Relaxed crystal structures

BaAl4Se7 (Pc), relaxed in HSEsol:
{"group": "Pc", "cell": {"a": 7.611, "b": 6.491, "c": 14.671, "beta": 121.04}, "sites": [["Ba", "2a", 0, 0.1371, 0], ["Al", "2a", 0.0741, 0.3536, 0.3193], ["Al", "2a", 0.3318, 0.1268, 0.8233], ["Al", "2a", 0.5572, 0.3456, 0.3033], ["Al", "2a", 0.5657, 0.4806, 0.043], ["Se", "2a", 0.0046, 0.0053, 0.2722], ["Se", "2a", 0.238, 0.4083, 0.5027], ["Se", "2a", 0.2401, 0.4697, 0.7398], ["Se", "2a", 0.466, 0.0191, 0.2242], ["Se", "2a", 0.5666, 0.127, 0.0075], ["Se", "2a", 0.7461, 0.4698, 0.7372], ["Se", "2a", 0.7789, 0.3601, 0.4889]]}

BaIn4Se7 (Pc), relaxed in HSEsol:
{"group": "Pc", "cell": {"a": 8.059, "b": 6.904, "c": 15.273, "beta": 121.66}, "sites": [["Ba", "2a", 0, 0.2093, 0], ["In", "2a", 0.0751, 0.3249, 0.3311], ["In", "2a", 0.3194, 0.1521, 0.8178], ["In", "2a", 0.5552, 0.3126, 0.3039], ["In", "2a", 0.5872, 0.5019, 0.0515], ["Se", "2a", -0.0059, -0.0306, 0.2904], ["Se", "2a", 0.2574, 0.4007, 0.5211], ["Se", "2a", 0.2247, 0.5046, 0.7366], ["Se", "2a", 0.4182, 0.0051, 0.1994], ["Se", "2a", 0.5994, 0.1472, 0.0061], ["Se", "2a", 0.7564, 0.4693, 0.7536], ["Se", "2a", 0.8009, 0.3237, 0.4972]]}

MgIn4Se7 (C2), relaxed in HSEsol:
{"group": "C2", "cell": {"a": 12.979, "b": 5.771, "c": 9.096, "beta": 97.93}, "sites": [["Mg", "2a", 0, 0, 0], ["In", "4c", 0.7852, 0.4979, 0.8583], ["In", "4c", 0.8641, -0.0083, 0.5708], ["Se", "4c", 0.9395, 0.2714, 0.7808], ["Se", "4c", 0.7031, 0.774, 0.6476], ["Se", "4c", 0.1361, 0.7286, 0.9102], ["Se", "2b", 0, 0.7191, 0.5]]}

MgAl4Te7 (C2), relaxed in HSEsol:
{"group": "C2", "cell": {"a": 13.563, "b": 6.011, "c": 9.284, "beta": 96.72}, "sites": [["Mg", "2a", 0, 0, 0], ["Al", "4c", 0.7847, 0.4953, 0.8573], ["Al", "4c", 0.861, -0.0016, 0.5704], ["Te", "4c", 0.9335, 0.2795, 0.7709], ["Te", "4c", 0.7091, 0.7623, 0.6466], ["Te", "4c", 0.1442, 0.7203, 0.912], ["Te", "2b", 0, 0.7478, 0.5]]}

MgIn4Se7 (P21), relaxed in HSEsol:
{"group": "P2_1", "cell": {"a": 10.82, "b": 6.691, "c": 10.807, "beta": 120.23}, "sites": [["Mg", "2a", 0.5507, 0, 0.7385], ["In", "2a", 0.6925, -0.0061, 0.456], ["In", "2a", 0.9728, -0.0188, 0.8949], ["In", "2a", 0.1232, -0.0038, 0.6023], ["In", "2a", 0.4073, -0.0057, 0.0249], ["Se", "2a", 0.7415, 0.1529, 0.6913], ["Se", "2a", 0.8795, 0.1056, 0.384], ["Se", "2a", 0.0306, 0.1092, 0.1368], ["Se", "2a", 0.1641, 0.1516, 0.8371], ["Se", "2a", 0.3045, 0.1076, 0.53], ["Se", "2a", 0.4405, 0.1128, 0.2666], ["Se", "2a", 0.6164, 0.1096, 0.9934]]}

MgIn4Se7 (P21), relaxed in HSEsol:
{"group": "P2_1", "cell": {"a": 7.122, "b": 6.684, "c": 14.717, "beta": 104.28}, "sites": [["Mg", "2a", 0.7387, 0, 0.644], ["In", "2a", 0.3015, 0.0036, 0.7851], ["In", "2a", 0.4373, 0.0086, 0.0711], ["In", "2a", 0.034, 0.0008, 0.2091], ["In", "2a", 0.1603, -0.0043, 0.5005], ["Se", "2a", 0.966, 0.1128, 0.7995], ["Se", "2a", 0.5747, 0.1146, 0.9292], ["Se", "2a", 0.1129, 0.1571, 0.0673], ["Se", "2a", 0.6909, 0.1138, 0.2245], ["Se", "2a", 0.284, 0.1149, 0.3598], ["Se", "2a", 0.8112, 0.1108, 0.4886], ["Se", "2a", 0.4031, 0.1519, 0.6435]]}

BeIn4Se7 (C2), relaxed in r2SCAN:
{"group": "C2", "cell": {"a": 12.47, "b": 5.858, "c": 9.224, "beta": 100.89}, "sites": [["Be", "2a", 0, 0, 0], ["In", "4c", 0.7867, 0.4944, 0.8633], ["In", "4c", 0.867, -0.0227, 0.5806], ["Se", "4c", 0.9447, 0.2373, 0.807], ["Se", "4c", 0.6981, 0.7593, 0.643], ["Se", "4c", 0.1217, 0.7618, 0.9221], ["Se", "2b", 0, 0.7018, 0.5]]}

CaIn4Se7 (C2), relaxed in r2SCAN:
{"group": "C2", "cell": {"a": 13.833, "b": 5.935, "c": 9.149, "beta": 94.47}, "sites": [["Ca", "2a", 0, 0, 0], ["In", "4c", 0.7838, 0.4923, 0.8541], ["In", "4c", 0.8615, -0.0051, 0.5637], ["Se", "4c", 0.9303, 0.2806, 0.7623], ["Se", "4c", 0.7092, 0.7661, 0.649], ["Se", "4c", 0.1484, 0.7105, 0.9132], ["Se", "2b", 0, 0.7391, 0.5]]}

MgGa4Se7 (Imm2), relaxed in r2SCAN:
{"group": "Imm2", "cell": {"a": 3.88, "b": 27.276, "c": 5.811}, "sites": [["Mg", "2a", 0, 0, 0], ["Ga", "4d", 0, 0.5782, 1.0172], ["Ga", "4d", 0, 0.7118, -0.0238], ["Se", "2b", 0, 0.5, 0.789], ["Se", "4d", 0, 0.0791, 0.7697], ["Se", "4d", 0, 0.6415, 0.7443], ["Se", "4d", 0, 0.2138, 0.7407]]}

BeGa4S7 (Imm2), relaxed in r2SCAN:
{"group": "Imm2", "cell": {"a": 3.642, "b": 25.796, "c": 5.219}, "sites": [["Be", "2a", 0, 0, 0], ["Ga", "4d", 0, 0.5735, 0.0217], ["Ga", "4d", 0, 0.7098, 0.0123], ["S", "2b", 0, 0.5, 0.7404], ["S", "4d", 0, 0.0683, 0.788], ["S", "4d", 0, 0.6408, 0.7635], ["S", "4d", 0, 0.2133, 0.7845]]}

MgAl4Te7 (Imm2), relaxed in HSEsol:
{"group": "Imm2", "cell": {"a": 4.175, "b": 29.373, "c": 6.186}, "sites": [["Mg", "2a", 0, 0, 0], ["Al", "4d", 0, 0.5781, 0.0214], ["Al", "4d", 0, 0.7116, 0.987], ["Te", "2b", 0, 0.5, 0.7965], ["Te", "4d", 0, 0.0807, 0.7792], ["Te", "4d", 0, 0.642, 0.7432], ["Te", "4d", 0, 0.2128, 0.7547]]}

BeAl4Te7 (P21), relaxed in HSEsol:
{"group": "P2_1", "cell": {"a": 10.869, "b": 6.818, "c": 10.966, "beta": 119.88}, "sites": [["Be", "2a", 0.5427, 0, 0.7383], ["Al", "2a", 0.6873, -0.0035, 0.4554], ["Al", "2a", 0.9676, -0.0188, 0.8904], ["Al", "2a", 0.1267, -0.0006, 0.6034], ["Al", "2a", 0.409, -0.0035, 0.0249], ["Te", "2a", 0.7262, 0.1377, 0.6928], ["Te", "2a", 0.8808, 0.1108, 0.3916], ["Te", "2a", 0.0309, 0.1096, 0.1324], ["Te", "2a", 0.1618, 0.1449, 0.8372], ["Te", "2a", 0.3175, 0.1101, 0.5412], ["Te", "2a", 0.4449, 0.1384, 0.2623], ["Te", "2a", 0.6078, 0.112, 0.9745]]}

BeAl4Te7 (C2), relaxed in r2SCAN:
{"group": "C2", "cell": {"a": 13.213, "b": 6.007, "c": 9.373, "beta": 98.71}, "sites": [["Be", "2a", 0, 0, 0], ["Al", "4c", 0.7862, 0.4965, 0.8618], ["Al", "4c", 0.8634, -0.0107, 0.5759], ["Te", "4c", 0.9374, 0.2501, 0.7947], ["Te", "4c", 0.7066, 0.7566, 0.6439], ["Te", "4c", 0.132, 0.7517, 0.9214], ["Te", "2b", 0, 0.7318, 0.5]]}

BeGa4Se7 (P1), relaxed in HSEsol:
{"group": "P1", "cell": {"a": 6.6, "b": 5.44, "c": 8.438, "alpha": 90.01, "beta": 97.48, "gamma": 114.29}, "sites": [["Be", "1a", 0.726, 0.853, 0.572], ["Ga", "1a", 0.0039, 0.0056, -0.0013], ["Ga", "1a", 0.5831, 0.2984, 0.8524], ["Ga", "1a", 0.4385, 0.726, 0.1549], ["Ga", "1a", 0.2764, 0.1225, 0.4452], ["Se", "1a", 0.8723, 0.188, 0.7724], ["Se", "1a", 0.13, 0.3308, 0.223], ["Se", "1a", 0.4333, 0.4969, 0.6452], ["Se", "1a", 0.5941, 0.0526, 0.3734], ["Se", "1a", 0.285, 0.8755, 0.9156], ["Se", "1a", 0.7335, 0.5969, 0.0939], ["Se", "1a", 0.9835, 0.7425, 0.5102]]}

MgAl4Te7 (P1), relaxed in HSEsol:
{"group": "P1", "cell": {"a": 7.305, "b": 6.006, "c": 9.414, "alpha": 90.1, "beta": 97.61, "gamma": 114.19}, "sites": [["Mg", "1a", 0.726, 0.853, 0.572], ["Al", "1a", -0.0078, 0.0129, 0.0075], ["Al", "1a", 0.5602, 0.2902, 0.8621], ["Al", "1a", 0.417, 0.7271, 0.1503], ["Al", "1a", 0.275, 0.1196, 0.4379], ["Te", "1a", 0.8694, 0.2208, 0.7971], ["Te", "1a", 0.124, 0.3329, 0.2281], ["Te", "1a", 0.3971, 0.4564, 0.6516], ["Te", "1a", 0.5853, 0.0766, 0.3491], ["Te", "1a", 0.2628, 0.8761, 0.9181], ["Te", "1a", 0.7117, 0.608, 0.0897], ["Te", "1a", 0.0089, 0.7214, 0.4938]]}

MgAl4Te7 (P1), relaxed in HSEsol:
{"group": "P1", "cell": {"a": 7.265, "b": 6.103, "c": 9.499, "alpha": 90.09, "beta": 98.62, "gamma": 114.78}, "sites": [["Mg", "1a", 0.572, 0.283, 0.859], ["Al", "1a", 0.0019, -0.0077, 0.0028], ["Al", "1a", 0.7374, 0.8535, 0.5713], ["Al", "1a", 0.4336, 0.7196, 0.1515], ["Al", "1a", 0.2869, 0.1359, 0.4337], ["Te", "1a", 0.8893, 0.1902, 0.7835], ["Te", "1a", 0.1343, 0.3241, 0.2191], ["Te", "1a", 0.4211, 0.4834, 0.6348], ["Te", "1a", 0.5966, 0.0625, 0.3607], ["Te", "1a", 0.2665, 0.8504, 0.9252], ["Te", "1a", 0.7296, 0.6128, 0.0984], ["Te", "1a", 0.0181, 0.744, 0.506]]}

MgAl4Te7 (P21), relaxed in HSEsol:
{"group": "P2_1", "cell": {"a": 11.149, "b": 6.949, "c": 11.074, "beta": 121.31}, "sites": [["Mg", "2a", 0.5261, 0.875, 0.8709], ["Al", "2a", 0.8948, -0.0365, 0.5163], ["Al", "2a", 0.038, -0.0507, 0.2398], ["Al", "2a", 0.1846, -0.0545, 0.9512], ["Al", "2a", 0.4794, -0.0724, 0.3892], ["Te", "2a", 0.9282, 0.0702, 0.7597], ["Te", "2a", 0.1085, 0.074, 0.4939], ["Te", "2a", 0.2346, 0.0872, 0.1963], ["Te", "2a", 0.3512, 0.1245, 0.899], ["Te", "2a", 0.5123, 0.0579, 0.6226], ["Te", "2a", 0.648, 0.0608, 0.3138], ["Te", "2a", 0.8068, 0.0755, 0.0317]]}
